Relaxed crystal structures

AlNbCl8 (Cmcm), relaxed in r2SCAN+D4:
{"group": "Cmcm", "cell": {"a": 7.809, "b": 17.192, "c": 8.203}, "sites": [["Al", "4c", 0, 0.1854, 0.25], ["Nb", "4c", 0, 0.3912, 0.25], ["Cl", "8f", 0, 0.1197, 0.0346], ["Cl", "8f", 0, 0.3694, 0.5277], ["Cl", "8g", 0.212, 0.2704, 0.25], ["Cl", "8g", 0.2231, 0.4731, 0.25]]}

AlCl3 (C2/m), relaxed in r2SCAN+D4:
{"group": "C2/m", "cell": {"a": 5.935, "b": 10.272, "c": 6.181, "beta": 108.18}, "sites": [["Al", "4g", 0, 0.1666, 0], ["Cl", "4i", 0.2145, 0, 0.2267], ["Cl", "8j", 0.2519, 0.3212, 0.2249]]}

CuAlCl4 (P-42c), relaxed in r2SCAN+D4:
{"group": "P-42c", "cell": {"a": 5.328, "c": 10.043}, "sites": [["Cu", "2e", 0, 0, 0], ["Al", "2b", 0.5, 0, 0.25], ["Cl", "8n", 0.2693, 0.2397, 0.1284]]}

AlCl3 (P21/c), relaxed in r2SCAN+D4:
{"group": "P2_1/a", "cell": {"a": 9.604, "b": 6.606, "c": 6.957, "beta": 96.21}, "sites": [["Al", "4e", 0.0475, 0.0959, 0.2048], ["Cl", "4e", 0.1463, 0.0677, 0.923], ["Cl", "4e", 0.1651, 0.9196, 0.4112], ["Cl", "4e", 0.0057, 0.3995, 0.2495]]}

AlN2Cl3 (P63mc), relaxed in r2SCAN+D4:
{"group": "P6_3mc", "cell": {"a": 7.284, "c": 6.595}, "sites": [["Al", "2b", "1/3", "2/3", 0.052], ["N", "2b", "1/3", "2/3", 0.3715], ["N", "2b", "1/3", "2/3", 0.5369], ["Cl", "6c", 0.17, 0.83, 0.0025]]}

AlNbBr8 (Cmcm), relaxed in r2SCAN+D4:
{"group": "Cmcm", "cell": {"a": 8.358, "b": 18.104, "c": 8.651}, "sites": [["Al", "4c", 0, 0.1856, 0.25], ["Nb", "4c", 0, 0.3912, 0.25], ["Br", "8f", 0, 0.1171, 0.0312], ["Br", "8f", 0, 0.369, 0.5312], ["Br", "8g", 0.2157, 0.2703, 0.25], ["Br", "8g", 0.2221, 0.4747, 0.25]]}

AlH2Cl (C2/m), relaxed in r2SCAN+D4:
{"group": "C2/m", "cell": {"a": 10.872, "b": 6.632, "c": 5.382, "beta": 120.71}, "sites": [["Al", "4i", 0.1686, 0, 0.1102], ["H", "4i", 0.2794, 0, 0.4428], ["H", "4i", 0.2074, 0, 0.8646], ["Cl", "4g", 0, 0.2438, 0]]}

AlBr2Cl (P21/c), relaxed in r2SCAN+D4:
{"group": "P2_1/a", "cell": {"a": 9.734, "b": 7.024, "c": 7.548, "beta": 96.86}, "sites": [["Al", "4e", 0.0506, 0.0842, 0.1915], ["Cl", "4e", 0.1456, 0.0608, 0.9312], ["Br", "4e", 0.1675, 0.8962, 0.396], ["Br", "4e", 0.0089, 0.3903, 0.2445]]}

AlN4Cl3 (C2/c), relaxed in r2SCAN+D4:
{"group": "C2/c", "cell": {"a": 13.405, "b": 6.543, "c": 9.549, "beta": 116.87}, "sites": [["Al", "4e", 0, 0.1874, 0.25], ["Cl", "4e", 0, 0.8659, 0.25], ["Cl", "8f", 0.1049, 0.3452, 0.4564], ["N", "8f", 0.1394, 0.1856, 0.1764], ["N", "8f", 0.2069, 0.1815, 0.1421]]}
